Tetragonal Hf2TaWCr8 from first principles

Hf2TaWCr8 was modelled from HfNbCr4 (F-43m; itself a constructed crystal) by making a 1 + 1 superlattice of Nb and Ta (001) planes, then replacing Nb by W.

How was it computed?
Structure relaxed by r2SCAN in our DFT code. Relaxed separately: the hybrid HSE06 (our DFT code), PBEsol (our DFT code) and the machine-learned potential MACE-MPA-0.

Computing times, on virtual CPUs of a shared AMD EPYC server
Method | k-points | One run
r2SCAN (our DFT code) | 7×7×5 | 87 s on 1 CPU
r2SCAN (VASP) | 7×7×5 | not given
PBEsol (our DFT code) | 7×7×5 | 60 s on 1 CPU
MS-B86bl (VASP) | 7×7×5 | not given
r2SCAN (our DFT code, second run) | 7×7×5 | 51 s on 1 CPU
HSE06 (our DFT code) | 7×7×5 | 71 s on 8 CPUs
MACE-MPA-0 | n/a | under 1 s on 1 CPU
One run is the wall time to compute the 12-atom cell from scratch, at fixed geometry with those k-points, plus any analysis of its bands, orbitals and charges, which differs between methods.

The properties listed below are for a state with no moment on Cr. HSE06 tends to make a metal's bands too wide and its moments too large, so a GGA is often nearer to measurement. The density of states is a broadened average over interpolated bands, and can be 20% or more from the value at the Fermi level itself.

What does the calculation predict?
Property | r2SCAN | HSE06 | PBEsol | MACE-MPA-0
Formation energy (eV/atom) | 0.117 | 0.685 | −0.075 | −0.079
Volume per atom (Å³) | 13.91 | 13.73 | 13.67 | 14.33
Bulk modulus (GPa) | 240 | n/a | 242 | 196
Density of states within 0.4 eV of E_F (states/eV per atom) | 0.79 | 0.49 | 0.91 | n/a
Shear modulus (GPa) | 87 | n/a | 86 | 69
Debye temperature from elasticity (K) | 385 | n/a | 383 | 344
Highest phonon at Γ (cm⁻¹) | n/a | n/a | 409 | 291

It has no band gap in r2SCAN, and the states at the Fermi level are mainly Cr d. It has none in HSE06 either.

What is known of its stability?
At 0 K, PBEsol finds no imaginary vibration at the zone centre. In r2SCAN it is unstable against its elements.

Where are the atoms?
Tetragonal, P-4m2 (No. 115), with a = 4.906 Å, c = 6.934 Å
Cr 4j (0.250, 0, 0.373), 4k (1/2, 0.249, 0.124)
Ta 1c (1/2, 1/2, 1/2)
W 1a (0, 0, 0)
Hf 2g (0, 1/2, 0.249)